Relaxed structures: Bi2Si2O7

Films of Bi2Si2O7 with (110) faces were cut to different thicknesses. Each has the bulk's composition, and bare surfaces. Indices refer to the conventional cell of the ordered crystal (C2/m). The in-plane lattice was held at the bulk's, and all atoms relaxed.

The (110) surface of Bi2Si2O7 (C2/m), 5.6 Å film, relaxed in HSE06:
11
Lattice="4.7138 -0.0043 0 -0.6264 5.8282 0 0 0 17.3989" pbc="T T F"
O 1.322 1.358 6.734
O 3.023 3.575 6.809
Bi 0.031 4.971 6.999
Si 2.14 2.442 7.584
O 1.064 3.505 8.395
O 2.977 1.614 8.699
O -0.451 5.555 9.004
Si 3.813 0.785 9.815
Bi 0.582 4.089 10.4
O 2.304 5.481 10.59
O -0.082 1.874 10.665

The (110) surface of Bi2Si2O7 (C2/m), 5.6 Å film, relaxed in PBEsol:
11
Lattice="4.7294 0 0 -0.6232 5.8008 0 0 0 17.3989" pbc="T T F"
O 1.335 1.33 6.706
O 3.007 3.573 6.775
Bi 0.047 4.947 6.985
Si 2.143 2.429 7.574
O 1.046 3.469 8.39
O 2.988 1.609 8.699
O -0.423 5.55 9.009
Si 3.832 0.789 9.825
Bi 0.577 4.072 10.414
O 2.345 5.446 10.623
O -0.089 1.888 10.693

The (110) surface of Bi2Si2O7 (C2/m), 5.6 Å film, relaxed in r2SCAN:
11
Lattice="4.7151 0.0052 0 -0.6149 5.8034 0 0 0 17.3989" pbc="T T F"
O 1.325 1.355 6.723
O 3.012 3.575 6.804
Bi 0.05 4.951 6.984
Si 2.139 2.438 7.585
O 1.054 3.477 8.401
O 2.981 1.613 8.699
O -0.423 5.547 8.998
Si 3.822 0.789 9.813
Bi 0.581 4.074 10.415
O 2.334 5.455 10.595
O -0.078 1.866 10.676

The (110) surface of Bi2Si2O7 (C2/m), 5.6 Å film, relaxed in r2SCAN+D3(BJ)-ATM:
11
Lattice="4.7069 0.0089 0 -0.6092 5.7745 0 0 0 17.3989" pbc="T T F"
O 1.325 1.35 6.716
O 2.996 3.575 6.808
Bi 0.061 4.925 6.98
Si 2.134 2.43 7.587
O 1.043 3.452 8.407
O 2.977 1.608 8.699
O -0.405 5.529 8.992
Si 3.82 0.786 9.812
Bi 0.576 4.056 10.419
O 2.348 5.415 10.591
O -0.079 1.856 10.683

The (110) surface of Bi2Si2O7 (C2/m), 11.1 Å film, relaxed in HSE06:
22
Lattice="4.7138 -0.0043 0 -0.6264 5.8282 0 0 0 22.9722" pbc="T T F"
O 3.208 3.467 6.731
Bi -0.076 5.082 7.041
O 1.676 1.231 7.074
Si 2.266 2.58 7.675
O 1.109 3.675 8.212
O 3.821 5.586 8.994
O 3.061 2.16 9.089
Si 3.614 0.842 9.883
Bi 0.475 3.89 10.465
O 2.403 0.033 10.639
O -0.132 1.575 11.002
O 1.99 3.272 11.97
O 4.17 4.811 12.333
Bi 1.384 0.957 12.507
Si 2.958 4.002 13.089
O 3.511 2.684 13.883
O 2.125 5.086 13.978
O 0.75 1.173 14.76
Si 4.307 2.264 15.298
O 0.183 3.617 15.898
Bi 1.309 5.594 15.931
O 3.364 1.377 16.242

The (110) surface of Bi2Si2O7 (C2/m), 11.1 Å film, relaxed in PBEsol:
22
Lattice="4.7294 0 0 -0.6232 5.8008 0 0 0 22.9722" pbc="T T F"
O 3.223 3.485 6.69
Bi -0.039 5.076 7.039
O 1.741 1.213 7.068
Si 2.312 2.585 7.668
O 1.129 3.649 8.22
O 3.863 5.551 9.011
O 3.137 2.187 9.08
Si 3.641 0.846 9.895
Bi 0.428 3.859 10.453
O 2.41 0.041 10.63
O -0.133 1.584 11.031
O 2.003 3.243 11.941
O 4.189 4.787 12.343
Bi 1.441 0.968 12.52
Si 2.957 3.981 13.077
O 3.462 2.64 13.892
O 2.112 5.077 13.961
O 0.741 1.178 14.752
Si 4.287 2.242 15.304
O 0.128 3.614 15.904
Bi 1.286 5.552 15.933
O 3.376 1.343 16.282

The (110) surface of Bi2Si2O7 (C2/m), 11.1 Å film, relaxed in r2SCAN:
22
Lattice="4.7151 0.0052 0 -0.6149 5.8034 0 0 0 22.9722" pbc="T T F"
O 3.235 3.449 6.714
Bi -0.075 5.092 7.02
O 1.722 1.218 7.1
Si 2.288 2.59 7.677
O 1.118 3.68 8.187
O 3.826 5.587 8.986
O 3.073 2.2 9.108
Si 3.613 0.862 9.889
Bi 0.464 3.87 10.449
O 2.402 0.05 10.638
O -0.129 1.575 11.011
O 1.998 3.257 11.961
O 4.182 4.788 12.334
Bi 1.405 0.962 12.524
Si 2.971 3.975 13.084
O 3.512 2.637 13.864
O 2.144 5.054 13.987
O 0.751 1.152 14.786
Si 4.296 2.247 15.295
O 0.147 3.614 15.873
Bi 1.329 5.543 15.952
O 3.349 1.388 16.258

The (110) surface of Bi2Si2O7 (C2/m), 11.1 Å film, relaxed in r2SCAN+D3(BJ)-ATM:
22
Lattice="4.7069 0.0089 0 -0.6092 5.7745 0 0 0 22.9722" pbc="T T F"
O 3.248 3.415 6.712
Bi -0.094 5.086 7.019
O 1.746 1.195 7.126
Si 2.29 2.583 7.683
O 1.117 3.678 8.165
O 3.811 5.57 8.991
O 3.058 2.217 9.131
Si 3.599 0.872 9.9
Bi 0.472 3.852 10.439
O 2.391 0.059 10.65
O -0.13 1.573 11.02
O 2 3.236 11.953
O 4.186 4.76 12.322
Bi 1.397 0.958 12.533
Si 2.977 3.947 13.072
O 3.518 2.601 13.841
O 2.156 5.023 13.982
O 0.753 1.132 14.807
Si 4.286 2.236 15.289
O 0.124 3.615 15.846
Bi 1.354 5.499 15.953
O 3.329 1.404 16.261

The (110) surface of Bi2Si2O7 (C2/m), 16.7 Å film, relaxed in HSE06:
33
Lattice="4.7138 -0.0043 0 -0.6264 5.8282 0 0 0 28.5454" pbc="T T F"
O 3.175 3.445 6.711
Bi -0.18 5.112 7.045
O 1.659 1.21 7.066
Si 2.212 2.58 7.648
O 1.042 3.68 8.153
O 3.753 5.621 9.002
O 2.958 2.204 9.107
Si 3.622 0.93 9.892
Bi 0.691 3.884 10.465
O 2.472 0.141 10.77
O -0.041 1.685 10.908
O 2.207 3.272 12.004
O -0.398 4.857 12.279
Bi 1.371 0.949 12.56
Si 3.036 4.193 13.066
O 2.124 5.352 13.717
O 3.596 3.23 14.273
O 0.355 1.112 14.829
Si 4.156 2.267 15.479
Bi 1.108 5.515 15.985
O 2.876 1.607 16.266
O 0.272 3.191 16.541
O 2.52 4.778 17.637
O 0.633 0.494 17.776
Bi 1.787 2.579 18.08
Si 3.57 5.529 18.653
O 4.234 4.255 19.439
O 3.44 0.839 19.544
O 1.437 2.784 20.392
Si 0.267 3.884 20.897
Bi 2.658 1.352 21.501
O 0.819 5.254 21.479
O 4.017 3.015 21.834

The (110) surface of Bi2Si2O7 (C2/m), 16.7 Å film, relaxed in PBEsol:
33
Lattice="4.7294 0 0 -0.6232 5.8008 0 0 0 28.5454" pbc="T T F"
O 3.23 3.472 6.686
O 1.732 1.222 7.072
Bi -0.128 5.133 7.067
Si 2.285 2.606 7.657
O 1.102 3.695 8.173
O 3.064 2.236 9.105
O 3.843 5.598 9.073
Si 3.661 0.946 9.936
Bi 0.645 3.936 10.466
O 2.467 0.157 10.759
O -0.066 1.713 10.997
O 2.203 3.284 12.008
O -0.408 4.886 12.288
Bi 1.396 1.029 12.596
Si 3.047 4.202 13.075
O 2.131 5.346 13.77
O 3.611 3.218 14.273
O 0.362 1.09 14.775
Si 4.175 2.235 15.471
Bi 1.097 5.407 15.949
O 2.901 1.55 16.257
O 0.29 3.152 16.537
O 2.559 4.723 17.548
O 0.649 0.479 17.786
Bi 1.848 2.5 18.079
Si 3.561 5.49 18.609
O 4.158 4.2 19.44
O 3.379 0.838 19.472
O 1.391 2.741 20.373
Si 0.208 3.831 20.888
Bi 2.621 1.303 21.479
O 0.761 5.214 21.474
O 3.992 2.964 21.859

The (110) surface of Bi2Si2O7 (C2/m), 16.7 Å film, relaxed in r2SCAN:
33
Lattice="4.7151 0.0052 0 -0.6149 5.8034 0 0 0 28.5454" pbc="T T F"
O 3.232 3.447 6.707
Bi -0.173 5.158 7.04
O 1.721 1.226 7.106
Si 2.254 2.62 7.661
O 1.077 3.727 8.13
O 3.781 5.652 9.022
O 2.987 2.275 9.137
Si 3.632 0.983 9.918
Bi 0.701 3.93 10.455
O 2.474 0.187 10.775
O -0.04 1.717 10.949
O 2.233 3.297 11.995
O -0.368 4.869 12.294
Bi 1.384 1.017 12.592
Si 3.064 4.206 13.067
O 2.152 5.36 13.731
O 3.604 3.224 14.273
O 0.341 1.083 14.815
Si 4.144 2.242 15.478
Bi 1.108 5.426 15.954
O 2.86 1.574 16.252
O 0.259 3.145 16.551
O 2.532 4.726 17.596
O 0.634 0.453 17.77
Bi 1.791 2.512 18.09
Si 3.575 5.465 18.627
O 4.221 4.173 19.409
O 3.426 0.796 19.523
O 1.415 2.716 20.416
Si 0.239 3.823 20.885
O 0.771 5.216 21.439
Bi 2.665 1.284 21.506
O 3.975 3.001 21.838

The (110) surface of Bi2Si2O7 (C2/m), 16.7 Å film, relaxed in r2SCAN+D3(BJ)-ATM:
33
Lattice="4.7069 0.0089 0 -0.6092 5.7745 0 0 0 28.5454" pbc="T T F"
O 3.173 3.385 6.685
Bi -0.27 5.125 7.025
O 1.72 1.145 7.123
Si 2.188 2.575 7.641
O 0.986 3.667 8.07
O 3.706 5.629 9.009
O 2.894 2.288 9.148
Si 3.585 1.003 9.911
Bi 0.741 3.892 10.427
O 2.459 0.21 10.806
O -0.042 1.735 10.9
O 2.224 3.245 12.003
O -0.362 4.806 12.255
Bi 1.341 0.999 12.589
Si 3.062 4.174 13.049
O 2.164 5.355 13.685
O 3.6 3.211 14.273
O 0.329 1.058 14.86
Si 4.138 2.248 15.496
Bi 1.152 5.414 15.956
O 2.855 1.607 16.291
O 0.269 3.168 16.543
O 2.535 4.678 17.646
O 0.644 0.429 17.739
Bi 1.752 2.521 18.118
Si 3.615 5.419 18.635
O -0.401 4.125 19.397
O 3.494 0.793 19.536
O 1.507 2.747 20.475
Si 0.305 3.838 20.905
O 0.773 5.268 21.423
Bi 2.763 1.288 21.52
O 4.027 3.037 21.861
